Relaxed structures from a DFT study of an adatom of Cu on free-standing monolayer InSe

They can include metastable forms and reference structures, such as a clean host or a free molecule. Learned potentials proposed many of the starting structures, and made any amorphous part.

A slab (CuIn72Se72, charge +1), relaxed in HSE06:
145
Lattice="24.2335 0 0 -12.1167 20.9868 0 0 0 21" pbc="T T F"
Se 0.005 2.43 7.322
Se -10.01 19.776 7.322
Se 10.019 19.776 7.315
Se 4.059 2.343 7.428
Se 20.185 2.343 7.429
Se 12.121 16.309 7.429
Se 8.089 2.335 7.458
Se 12.121 2.333 7.462
Se 16.153 2.335 7.456
Se -2.021 5.849 7.451
Se 2.03 5.848 7.451
Se 6.067 5.838 7.458
Se 10.103 5.833 7.46
Se 14.139 5.833 7.46
Se 18.176 5.839 7.456
Se -4.035 9.334 7.462
Se 0.005 9.337 7.457
Se 4.045 9.334 7.463
Se 8.081 9.331 7.462
Se 12.121 9.328 7.46
Se 16.162 9.331 7.461
Se -6.05 12.825 7.462
Se -2.014 12.829 7.463
Se 2.024 12.828 7.463
Se 6.06 12.825 7.462
Se 10.099 12.821 7.456
Se 14.145 12.822 7.456
Se -8.062 16.313 7.451
Se -4.028 16.323 7.457
Se 0.005 16.325 7.463
Se 4.038 16.322 7.456
Se 8.072 16.312 7.452
Se -6.037 19.821 7.451
Se -2.011 19.823 7.463
Se 2.02 19.822 7.462
Se 6.047 19.821 7.452
In 0.002 0.001 8.275
In 4.057 0.009 8.66
In 8.096 0.007 8.715
In 12.122 0.004 8.72
In 16.146 0.008 8.714
In 20.189 0.007 8.659
In -2.026 3.509 8.661
In 2.037 3.509 8.66
In 6.08 3.51 8.703
In 10.108 3.505 8.716
In 14.135 3.505 8.715
In 18.163 3.51 8.701
In -4.045 7.009 8.714
In 0.005 7.011 8.704
In 4.054 7.008 8.715
In 8.089 7.001 8.716
In 12.121 6.998 8.716
In 16.153 7.001 8.715
In -6.055 10.495 8.719
In -2.015 10.5 8.717
In 2.025 10.499 8.717
In 6.064 10.495 8.72
In 10.103 10.488 8.715
In 14.14 10.488 8.714
In -8.07 13.979 8.714
In -4.031 13.992 8.717
In 0.005 13.994 8.718
In 4.041 13.992 8.717
In 8.08 13.979 8.714
In 12.121 13.974 8.701
In -10.091 17.477 8.661
In -6.043 17.485 8.704
In -2.012 17.49 8.717
In 2.021 17.49 8.717
In 6.052 17.485 8.704
In 10.101 17.48 8.659
In 0.001 0 11.036
In 8.091 0.007 11.515
In 12.122 0.004 11.52
In 16.152 0.008 11.514
In 4.085 0.051 11.468
In 20.163 0.05 11.467
In 2.087 3.512 11.468
In 6.095 3.519 11.505
In 10.11 3.505 11.516
In 14.133 3.505 11.516
In 18.146 3.52 11.503
In 22.157 3.511 11.469
In -4.043 7.004 11.514
In 0.005 7 11.501
In 4.052 7.004 11.515
In 8.091 7.003 11.516
In 12.121 6.998 11.517
In 16.152 7.003 11.515
In -6.055 10.496 11.519
In -2.014 10.497 11.517
In 2.024 10.497 11.517
In 6.064 10.496 11.52
In 10.102 10.487 11.516
In 14.141 10.487 11.515
In -8.072 13.984 11.514
In -4.033 13.994 11.517
In 0.005 13.994 11.518
In 4.043 13.995 11.517
In 8.083 13.984 11.514
In 12.122 13.955 11.503
In 10.125 17.436 11.467
In 14.119 17.433 11.469
In -6.052 17.491 11.501
In -2.014 17.491 11.517
In 2.024 17.491 11.517
In 6.061 17.49 11.501
Se 0.006 2.237 12.615
Se -10.176 19.873 12.615
Se 10.186 19.872 12.624
Se 8.102 16.342 12.748
Se 6.087 19.832 12.748
Se 4.058 2.343 12.759
Se 8.086 2.336 12.771
Se 12.122 2.334 12.775
Se 16.157 2.337 12.771
Se 20.184 2.343 12.757
Se -2.01 5.81 12.751
Se 2.019 5.809 12.751
Se 6.066 5.835 12.771
Se 10.103 5.833 12.773
Se 14.14 5.833 12.773
Se 18.177 5.835 12.77
Se -4.032 9.327 12.773
Se 0.005 9.319 12.769
Se 4.042 9.327 12.773
Se 8.083 9.33 12.775
Se 12.122 9.329 12.773
Se 16.161 9.33 12.774
Se -6.055 12.831 12.773
Se -2.015 12.828 12.772
Se 2.025 12.828 12.772
Se 6.065 12.832 12.773
Se 10.102 12.824 12.771
Se 14.141 12.824 12.77
Se -8.09 16.341 12.75
Se -4.044 16.331 12.768
Se 0.005 16.327 12.772
Se 4.053 16.331 12.769
Se 12.121 16.308 12.757
Se -6.076 19.831 12.751
Se -2.018 19.823 12.773
Se 2.029 19.823 12.773
Cu 0.008 0.005 13.685

A slab (CuIn72Se72, charge +1), relaxed in HSE06:
145
Lattice="24.2335 0 0 -12.1167 20.9868 0 0 0 21" pbc="T T F"
Se 0.001 2.332 7.637
Se 20.197 2.331 7.638
Se -2.019 5.85 7.644
Se -10.08 19.812 7.644
Se 6.042 19.811 7.644
Se 10.097 19.823 7.638
Se 4.058 2.326 7.653
Se 8.082 2.332 7.667
Se 12.115 2.332 7.666
Se 16.139 2.326 7.654
Se 2.024 5.849 7.654
Se 6.062 5.832 7.667
Se 10.098 5.83 7.667
Se 14.134 5.832 7.666
Se 18.173 5.848 7.653
Se -4.039 9.334 7.665
Se 0.002 9.334 7.666
Se 4.041 9.331 7.667
Se 8.079 9.328 7.667
Se 12.117 9.328 7.667
Se 16.155 9.331 7.666
Se -6.056 12.826 7.665
Se -2.018 12.828 7.666
Se 2.019 12.826 7.666
Se 6.058 12.824 7.667
Se 10.098 12.823 7.667
Se 14.139 12.823 7.666
Se -8.072 16.32 7.665
Se -4.036 16.322 7.666
Se -0.001 16.322 7.666
Se 4.035 16.32 7.666
Se 8.064 16.312 7.654
Se 12.131 16.312 7.653
Se -6.052 19.819 7.666
Se -2.019 19.82 7.666
Se 2.014 19.819 7.666
In 2.033 3.506 8.848
In 18.165 3.505 8.848
In 10.098 17.476 8.847
In 8.085 0.001 8.922
In 12.111 0.001 8.922
In -2.018 3.517 8.859
In 6.073 3.504 8.921
In 10.098 3.501 8.922
In 14.124 3.504 8.92
In -4.04 7.009 8.912
In 0.003 7.008 8.912
In 4.052 7.005 8.921
In 8.083 6.999 8.923
In 12.113 6.999 8.923
In 16.144 7.005 8.919
In -6.061 10.499 8.921
In -2.019 10.502 8.921
In 2.024 10.499 8.922
In 6.062 10.493 8.922
In 10.098 10.488 8.923
In 14.134 10.492 8.922
In -8.074 13.986 8.921
In -4.037 13.992 8.922
In 0 13.992 8.923
In 4.037 13.986 8.922
In 8.077 13.977 8.92
In 12.119 13.977 8.92
In -10.086 17.481 8.912
In -6.051 17.486 8.92
In -2.019 17.488 8.923
In 2.013 17.486 8.921
In 6.049 17.482 8.913
In -12.099 20.978 8.859
In -8.065 20.983 8.912
In 4.028 20.982 8.913
In 8.061 20.977 8.861
In 2.131 3.562 11.646
In 18.068 3.561 11.645
In 10.098 17.364 11.645
In 4.056 -0.001 11.713
In 8.085 0 11.721
In 12.111 0 11.721
In 16.14 -0.001 11.714
In 6.081 3.504 11.722
In 10.098 3.502 11.723
In 14.116 3.504 11.722
In -2.019 3.586 11.65
In -4.045 7.012 11.713
In 0.007 7.011 11.713
In 4.055 7.012 11.723
In 8.084 6.999 11.723
In 12.112 6.999 11.723
In 16.14 7.012 11.721
In -6.061 10.5 11.721
In -2.019 10.5 11.72
In 2.023 10.499 11.721
In 6.063 10.492 11.723
In 10.098 10.487 11.723
In 14.134 10.492 11.722
In -8.074 13.986 11.721
In -4.037 13.992 11.722
In 0 13.992 11.723
In 4.036 13.986 11.721
In 8.073 13.971 11.722
In 12.123 13.97 11.721
In -10.086 17.475 11.712
In -6.052 17.486 11.72
In -2.019 17.488 11.723
In 2.015 17.486 11.72
In 6.049 17.476 11.714
In -12.04 20.943 11.65
In 8.002 20.943 11.653
Se 0.03 2.349 12.942
Se 20.166 2.349 12.944
Se 10.098 19.788 12.943
Se 4.04 2.334 12.971
Se 8.082 2.33 12.981
Se 12.115 2.331 12.981
Se 16.157 2.335 12.97
Se -2.02 5.843 12.979
Se 2.022 5.83 12.971
Se 6.061 5.831 12.978
Se 10.098 5.83 12.98
Se 14.135 5.832 12.977
Se 18.174 5.829 12.969
Se -4.04 9.329 12.974
Se 0.002 9.328 12.974
Se 4.04 9.332 12.981
Se 8.079 9.328 12.98
Se 12.118 9.328 12.98
Se 16.156 9.332 12.98
Se -6.057 12.826 12.979
Se -2.019 12.826 12.978
Se 2.019 12.826 12.979
Se 6.056 12.824 12.981
Se 10.098 12.823 12.977
Se 14.14 12.824 12.98
Se -8.077 16.322 12.974
Se -4.038 16.324 12.978
Se 0.001 16.324 12.979
Se 4.04 16.322 12.974
Se 8.081 16.323 12.97
Se 12.116 16.322 12.969
Se -10.085 19.814 12.978
Se -6.057 19.822 12.974
Se -2.019 19.82 12.979
Se 2.019 19.822 12.974
Se 6.047 19.814 12.981
Cu 22.216 1.167 13.363

A slab (CuIn72Se72, net moment 1 μB), relaxed in HSE06:
145
Lattice="24.2335 0 0 -12.1167 20.9868 0 0 0 21" pbc="T T F"
Se 6.007 19.771 7.627
Se 10.178 19.798 7.609
Se 4.046 2.34 7.727
Se 8.092 2.332 7.726
Se 12.138 2.331 7.73
Se 20.221 2.446 7.663
Se 2.031 5.831 7.722
Se 6.072 5.828 7.72
Se 10.112 5.826 7.722
Se 14.151 5.824 7.727
Se -4.033 9.329 7.734
Se 0.004 9.337 7.717
Se 4.046 9.323 7.716
Se 8.089 9.322 7.717
Se 12.13 9.321 7.722
Se 16.166 9.33 7.723
Se -6.053 12.827 7.725
Se -2.018 12.826 7.726
Se 2.021 12.825 7.717
Se 6.061 12.818 7.719
Se 10.106 12.819 7.717
Se 14.145 12.823 7.72
Se -8.067 16.327 7.72
Se -4.036 16.327 7.723
Se 0 16.322 7.724
Se 4.038 16.312 7.718
Se 8.068 16.314 7.74
Se 12.15 16.306 7.687
Se -10.082 19.832 7.736
Se -6.046 19.826 7.723
Se -2.01 19.823 7.724
Se 2.021 19.815 7.73
Se 16.19 2.34 7.757
Se -0.015 2.353 7.788
Se -2.006 5.833 7.776
Se 18.188 5.824 7.785
In 20.207 0.042 8.7
In 10.116 17.496 8.915
In 4.059 0.009 8.982
In 8.09 0.001 8.979
In 12.124 -0.002 8.983
In 2.039 3.511 8.995
In 6.072 3.5 8.978
In 10.114 3.496 8.979
In 14.151 3.499 8.992
In 18.205 3.49 9.037
In -4.026 7.014 9.018
In 0.027 7.015 8.985
In 4.052 6.994 8.974
In 8.092 6.992 8.973
In 12.131 6.99 8.979
In 16.153 7.008 8.992
In -6.053 10.497 8.984
In -2.013 10.496 8.983
In 2.027 10.494 8.969
In 6.067 10.485 8.969
In 10.109 10.486 8.971
In 14.146 10.494 8.977
In -8.073 13.994 8.974
In -4.036 13.995 8.978
In 0.004 13.99 8.976
In 4.041 13.988 8.972
In 8.084 13.97 8.976
In 12.125 13.991 8.968
In -10.092 17.486 8.968
In -6.052 17.494 8.978
In -2.016 17.491 8.978
In 2.027 17.477 8.976
In 6.057 17.494 8.995
In 4.058 20.971 8.962
In 12.116 20.979 8.976
In -2.024 3.518 9.067
In 8.05 19.904 11.239
In 10.024 17.413 11.719
In 0.029 0.015 11.781
In 4.068 0.011 11.779
In 8.094 0 11.779
In 2.044 3.518 11.792
In 6.075 3.499 11.778
In 10.115 3.494 11.779
In 14.156 3.494 11.79
In 18.219 3.466 11.845
In -4.027 7.022 11.813
In 0.038 7.038 11.778
In 4.055 6.993 11.774
In 8.094 6.99 11.772
In 12.132 6.987 11.778
In 16.152 7.016 11.786
In -6.058 10.506 11.784
In -2.014 10.502 11.784
In 2.028 10.495 11.767
In 6.064 10.473 11.767
In 10.111 10.479 11.77
In 14.141 10.501 11.776
In 8.074 13.932 11.773
In -8.079 14 11.773
In -4.041 13.999 11.777
In -0.002 13.99 11.775
In 4.026 13.961 11.771
In 12.116 13.994 11.769
In 5.989 17.4 11.811
In -6.062 17.495 11.777
In -2.025 17.491 11.776
In 2.009 17.474 11.777
In 14.125 17.493 11.768
In 0.013 20.982 11.781
In 4.07 20.966 11.763
In -2.047 3.548 11.878
Se 0.02 2.343 13.036
Se 4.059 2.338 13.04
Se 8.093 2.332 13.031
Se 12.131 2.327 13.036
Se 16.166 2.301 13.038
Se 2.04 5.846 13.043
Se 6.075 5.831 13.03
Se 10.11 5.826 13.031
Se 14.146 5.826 13.042
Se 18.164 5.855 13.027
Se 4.044 9.324 13.025
Se 8.088 9.321 13.025
Se 12.128 9.321 13.028
Se 16.155 9.347 13.041
Se 0.016 9.359 13.041
Se -6.062 12.84 13.032
Se -2.022 12.836 13.032
Se 2.011 12.815 13.033
Se 6.048 12.797 13.03
Se 10.11 12.807 13.028
Se 14.134 12.836 13.027
Se -8.088 16.332 13.026
Se -4.045 16.329 13.032
Se -0.013 16.32 13.032
Se 8.052 16.257 13.037
Se 12.093 16.334 13.015
Se -10.069 19.827 13.021
Se -6.041 19.824 13.036
Se -2.008 19.82 13.035
Se 2.038 19.811 13.019
Se 6.064 19.778 13.03
Se -1.967 5.92 13.055
Se -4.038 9.36 13.051
Se 3.978 16.263 13.074
Cu 20.949 0.581 13.225
Se 10.236 19.758 13.162
Se 20.21 2.713 13.391

A slab (CuIn72Se72, net moment 1 μB), relaxed in HSE06:
145
Lattice="24.2335 0 0 -12.1167 20.9868 0 0 0 21" pbc="T T F"
Se -0.001 2.332 7.63
Se 4.058 2.324 7.627
Se 8.081 2.332 7.636
Se 12.114 2.332 7.637
Se 16.137 2.324 7.63
Se 20.195 2.331 7.632
Se -2.02 5.846 7.628
Se 6.061 5.831 7.638
Se 10.097 5.83 7.638
Se 14.134 5.831 7.64
Se 18.173 5.85 7.63
Se 2.021 5.851 7.628
Se -4.04 9.333 7.637
Se 0 9.333 7.637
Se 4.04 9.33 7.636
Se 8.078 9.327 7.637
Se 12.116 9.327 7.638
Se 16.154 9.329 7.637
Se -6.058 12.825 7.634
Se -2.02 12.827 7.632
Se 2.018 12.826 7.634
Se 6.056 12.823 7.636
Se 10.097 12.822 7.638
Se 14.138 12.822 7.636
Se -8.074 16.32 7.635
Se -4.037 16.322 7.631
Se -0.002 16.322 7.632
Se 4.034 16.32 7.637
Se 8.061 16.311 7.628
Se 12.133 16.31 7.627
Se -10.085 19.814 7.626
Se -6.053 19.819 7.635
Se -2.019 19.82 7.634
Se 2.014 19.819 7.637
Se 6.044 19.813 7.627
Se 10.097 19.822 7.631
In 2.036 3.507 8.835
In 18.159 3.507 8.839
In 10.097 17.47 8.836
In 8.083 0 8.889
In 12.111 0 8.89
In -2.02 3.516 8.854
In 6.071 3.502 8.891
In 10.097 3.5 8.893
In 14.124 3.502 8.894
In -4.041 7.008 8.889
In 0.002 7.008 8.888
In 4.049 7.004 8.892
In 8.082 6.998 8.892
In 12.113 6.998 8.893
In 16.145 7.004 8.894
In -6.062 10.498 8.89
In -2.02 10.501 8.89
In 2.022 10.498 8.89
In 6.06 10.492 8.893
In 10.097 10.489 8.892
In 14.134 10.492 8.893
In -8.076 13.986 8.889
In -4.038 13.992 8.887
In -0.002 13.992 8.888
In 4.036 13.986 8.89
In 8.075 13.978 8.892
In 12.119 13.978 8.891
In -10.088 17.481 8.886
In -6.052 17.485 8.888
In -2.02 17.487 8.887
In 2.012 17.485 8.89
In 6.048 17.481 8.888
In -12.102 20.978 8.853
In -8.066 20.983 8.886
In 4.026 20.982 8.889
In 8.062 20.978 8.853
In -2.019 3.579 11.65
In 2.125 3.558 11.638
In 18.072 3.557 11.643
In 10.098 17.369 11.639
In -12.048 20.948 11.65
In 8.007 20.945 11.649
In 4.057 -0.001 11.689
In 8.084 0 11.69
In 12.109 0 11.692
In 16.137 -0.002 11.691
In 6.084 3.502 11.695
In 10.097 3.5 11.695
In 14.111 3.502 11.697
In -4.047 7.013 11.691
In 0.008 7.012 11.691
In 4.055 7.015 11.695
In 8.083 6.999 11.694
In 12.111 6.999 11.694
In 16.139 7.015 11.697
In -6.062 10.499 11.692
In -2.02 10.501 11.691
In 2.023 10.499 11.691
In 6.06 10.492 11.695
In 10.097 10.487 11.694
In 14.134 10.492 11.695
In -8.075 13.985 11.69
In -4.038 13.992 11.688
In -0.002 13.992 11.689
In 4.035 13.985 11.691
In 8.069 13.967 11.695
In 12.125 13.967 11.695
In -10.087 17.474 11.689
In -6.052 17.485 11.689
In -2.02 17.487 11.688
In 2.013 17.485 11.691
In 6.047 17.473 11.691
Se 4.051 2.333 12.947
Se 16.144 2.332 12.949
Se 20.164 2.348 12.941
Se 0.034 2.353 12.941
Se 2.026 5.839 12.947
Se 6.062 5.832 12.948
Se 14.132 5.832 12.949
Se 18.169 5.84 12.949
Se -4.041 9.334 12.947
Se 0.001 9.333 12.947
Se -6.056 12.828 12.947
Se -2.02 12.828 12.946
Se 2.016 12.827 12.947
Se 10.097 12.821 12.948
Se -8.074 16.319 12.945
Se -4.037 16.322 12.945
Se -0.003 16.322 12.946
Se 4.034 16.319 12.947
Se 8.073 16.312 12.947
Se 12.122 16.312 12.947
Se -6.054 19.819 12.945
Se -2.02 19.817 12.947
Se 2.013 19.819 12.947
Se 10.095 19.783 12.941
Se 8.085 2.327 12.953
Se 12.109 2.327 12.955
Se 10.097 5.83 12.951
Se -2.02 5.85 12.96
Se 4.039 9.336 12.954
Se 8.078 9.327 12.95
Se 12.116 9.328 12.951
Se 16.156 9.336 12.954
Se 6.051 12.821 12.954
Se 14.144 12.822 12.953
Se -10.08 19.811 12.957
Se 6.04 19.81 12.96
Cu 22.219 1.165 13.374

A slab (CuIn72Se72, charge -1), relaxed in HSE06:
145
Lattice="24.2335 0 0 -12.1167 20.9868 0 0 0 21" pbc="T T F"
Se 9.835 19.67 7.575
Se 0.005 2.37 7.826
Se -10.061 19.806 7.826
Se 8.08 2.328 7.932
Se 12.115 2.333 7.91
Se 16.147 2.333 7.888
Se 20.194 2.308 7.905
Se -2.016 5.839 7.916
Se 6.056 5.833 7.932
Se 10.096 5.829 7.917
Se 14.136 5.832 7.904
Se 18.179 5.826 7.9
Se 2.028 5.853 7.876
Se -4.042 9.327 7.905
Se -0.005 9.325 7.919
Se 4.036 9.318 7.923
Se 8.077 9.325 7.91
Se 12.119 9.326 7.904
Se 16.157 9.328 7.907
Se -6.06 12.822 7.905
Se -2.026 12.821 7.907
Se 2.007 12.816 7.907
Se 6.037 12.803 7.891
Se 10.094 12.817 7.888
Se 14.135 12.831 7.9
Se -8.068 16.321 7.916
Se -4.043 16.32 7.919
Se -0.015 16.317 7.907
Se 4.007 16.305 7.886
Se 8.038 16.277 7.899
Se 12.096 16.335 7.905
Se -6.033 19.816 7.875
Se -2.029 19.823 7.923
Se 1.99 19.813 7.891
Se 5.998 19.809 7.899
Se 4.044 2.334 7.984
In 11.812 20.811 8.948
In 16.119 0.001 9.148
In -1.982 3.469 9.127
In 18.182 3.482 9.143
In 8.06 13.959 9.148
In 12.106 14.005 9.142
In -10.103 17.536 9.127
In 6.028 17.472 9.141
In 10.046 17.523 9.116
In 8.081 20.925 9.116
In 12.108 -0.002 9.164
In 1.979 3.484 9.189
In 6.068 3.503 9.196
In 10.098 3.495 9.172
In 14.141 3.497 9.155
In -4.033 6.992 9.16
In 0.026 6.978 9.162
In 4.012 6.98 9.177
In 8.076 6.998 9.172
In 12.119 6.997 9.16
In 16.164 6.991 9.154
In -6.056 10.495 9.16
In -2.024 10.489 9.163
In 2.015 10.486 9.167
In 6.052 10.487 9.163
In 10.099 10.498 9.155
In 14.137 10.503 9.154
In -8.078 13.999 9.16
In -4.045 13.989 9.163
In -0.009 13.986 9.161
In 4.03 13.982 9.153
In -6.061 17.52 9.162
In -2.028 17.488 9.167
In 2.007 17.485 9.153
In -8.11 20.958 9.189
In -4.066 20.972 9.177
In 1.25 0.723 11.066
In 16.151 0 11.94
In -1.983 3.454 11.93
In 18.189 3.482 11.938
In 8.075 13.987 11.94
In 12.11 14.011 11.938
In -10.117 17.542 11.93
In 6.054 17.486 11.936
In 10.106 17.597 11.938
In 8.175 20.941 11.938
In 12.13 -0.001 11.96
In 6.103 3.523 11.988
In 10.115 3.499 11.969
In 14.152 3.497 11.953
In 2.065 3.599 12.006
In -4.026 6.987 11.956
In 0.018 6.992 11.968
In 4.034 7.01 11.982
In 8.087 7.011 11.969
In 12.125 7.001 11.959
In 16.168 6.992 11.953
In -6.055 10.496 11.959
In -2.024 10.493 11.96
In 2.018 10.496 11.965
In 6.064 10.505 11.96
In 10.104 10.507 11.953
In 14.14 10.506 11.953
In -8.079 14.007 11.956
In -4.041 13.987 11.96
In -0.004 13.989 11.96
In 4.039 13.993 11.954
In -6.052 17.507 11.968
In -2.018 17.486 11.965
In 2.021 17.488 11.954
In -7.966 20.976 12.006
In -4.028 20.975 11.982
Se 8.083 16.317 13.149
Se 6.056 19.829 13.149
Se 0.012 2.342 13.235
Se 8.113 2.329 13.235
Se 12.138 2.333 13.216
Se 16.165 2.33 13.203
Se 20.207 2.307 13.163
Se 4.09 2.362 13.224
Se -2.011 5.811 13.189
Se 10.11 5.837 13.218
Se 14.145 5.831 13.207
Se 18.182 5.817 13.201
Se 6.074 5.862 13.234
Se -4.041 9.323 13.214
Se -0.006 9.336 13.214
Se 8.089 9.345 13.216
Se 12.123 9.334 13.207
Se 16.156 9.327 13.205
Se 4.048 9.352 13.221
Se -6.063 12.826 13.214
Se -2.022 12.824 13.216
Se 2.018 12.83 13.213
Se 6.057 12.832 13.212
Se 10.1 12.834 13.203
Se 14.129 12.838 13.201
Se -8.089 16.34 13.189
Se -4.034 16.313 13.214
Se 0.004 16.319 13.213
Se 4.035 16.321 13.205
Se 12.102 16.346 13.163
Se -10.082 19.827 13.234
Se -1.993 19.816 13.221
Se 2.024 19.816 13.212
Cu 11.952 20.891 13.202
Se 2.031 5.921 13.316
Se -5.974 19.785 13.316
Se 9.933 19.726 13.425

A slab (CuIn72Se72, charge +1), relaxed in r2SCAN+rVV10:
145
Lattice="24.0428 0 0 -12.0214 20.8217 0 0 0 21" pbc="T T F"
Se -0.007 2.31 7.812
Se 4.027 2.303 7.814
Se 8.019 2.312 7.833
Se 12.017 2.312 7.832
Se 16.009 2.304 7.814
Se 20.043 2.309 7.81
Se -2.004 5.807 7.809
Se 2.005 5.806 7.814
Se 6.013 5.785 7.831
Se 10.018 5.784 7.834
Se 14.022 5.786 7.831
Se 18.031 5.806 7.814
Se -4.007 9.265 7.833
Se 0 9.264 7.834
Se 4.008 9.259 7.833
Se 8.014 9.254 7.834
Se 12.021 9.254 7.834
Se 16.028 9.259 7.833
Se -6.008 12.726 7.835
Se -2.004 12.728 7.838
Se 2.001 12.726 7.835
Se 6.007 12.721 7.833
Se 10.018 12.721 7.831
Se 14.029 12.721 7.833
Se -8.006 16.19 7.834
Se -4.004 16.193 7.838
Se -0.003 16.193 7.838
Se 3.998 16.189 7.834
Se 7.996 16.182 7.814
Se 12.04 16.182 7.814
Se -9.998 19.654 7.809
Se -6.002 19.66 7.834
Se -2.004 19.662 7.835
Se 1.994 19.659 7.833
Se 5.99 19.653 7.808
Se 10.018 19.673 7.811
In 2.018 3.478 9.029
In 18.019 3.478 9.03
In 10.018 17.335 9.029
In 8.021 0.001 9.112
In 12.015 0.001 9.111
In -2.004 3.497 9.053
In 6.023 3.475 9.105
In 10.018 3.473 9.113
In 14.012 3.475 9.104
In 4.017 6.949 9.105
In 8.018 6.943 9.111
In 12.017 6.943 9.111
In 16.018 6.949 9.104
In -4.009 6.956 9.099
In 0.001 6.955 9.1
In -6.015 10.416 9.111
In -2.004 10.42 9.114
In 2.007 10.416 9.112
In 6.013 10.409 9.113
In 10.018 10.406 9.111
In 14.022 10.409 9.113
In -8.012 13.875 9.112
In -4.007 13.882 9.117
In -0.001 13.881 9.117
In 4.004 13.875 9.112
In 8.012 13.868 9.105
In 12.024 13.867 9.105
In -10.006 17.342 9.099
In -6.003 17.347 9.114
In 1.996 17.347 9.114
In 5.998 17.342 9.099
In -2.004 17.35 9.117
In -11.999 20.808 9.053
In -8.001 20.816 9.1
In 3.993 20.816 9.099
In 7.991 20.808 9.053
In 2.088 3.519 11.807
In 17.951 3.517 11.808
In -2.003 3.596 11.835
In 10.018 17.255 11.807
In -11.914 20.759 11.835
In 7.905 20.758 11.835
In 8.022 0 11.897
In 12.014 0 11.897
In 6.027 3.476 11.892
In 10.018 3.473 11.899
In 14.009 3.476 11.891
In 8.018 6.943 11.897
In 12.017 6.943 11.897
In -4.016 6.962 11.887
In 0.008 6.961 11.887
In 4.02 6.952 11.892
In 16.016 6.952 11.891
In -6.015 10.417 11.897
In -2.004 10.417 11.9
In 2.007 10.417 11.897
In 6.013 10.409 11.899
In 10.018 10.406 11.897
In 14.022 10.409 11.899
In -8.011 13.874 11.897
In -4.007 13.881 11.902
In -0.001 13.881 11.902
In 4.003 13.874 11.897
In 8.011 13.864 11.892
In 12.025 13.864 11.892
In -10.004 17.334 11.887
In -6.005 17.348 11.9
In 1.998 17.348 11.899
In 5.997 17.333 11.887
In -2.004 17.351 11.902
In -7.992 20.819 11.888
In 3.984 20.818 11.886
Cu 22.043 1.155 13.124
Se 0.048 2.342 13.176
Se 3.997 2.318 13.156
Se 8.014 2.313 13.176
Se 12.023 2.313 13.175
Se 16.039 2.318 13.154
Se 19.99 2.34 13.175
Se -2.004 5.816 13.191
Se 2.002 5.773 13.155
Se 6.01 5.783 13.171
Se 10.018 5.784 13.176
Se 14.025 5.783 13.171
Se 18.034 5.773 13.154
Se -4.01 9.257 13.174
Se 0.003 9.256 13.174
Se 4.006 9.254 13.176
Se 8.015 9.254 13.176
Se 12.021 9.254 13.176
Se 16.029 9.253 13.175
Se -6.011 12.724 13.179
Se -2.004 12.724 13.179
Se 2.004 12.724 13.179
Se 6.011 12.725 13.176
Se 10.018 12.725 13.171
Se 14.025 12.725 13.176
Se -8.014 16.191 13.174
Se -4.007 16.195 13.179
Se 0 16.195 13.179
Se 4.007 16.191 13.174
Se 8.023 16.202 13.155
Se 12.013 16.201 13.155
Se -9.991 19.649 13.192
Se 5.982 19.649 13.191
Se 10.016 19.609 13.176
Se -6.007 19.666 13.174
Se -2.004 19.665 13.179
Se 2 19.666 13.174
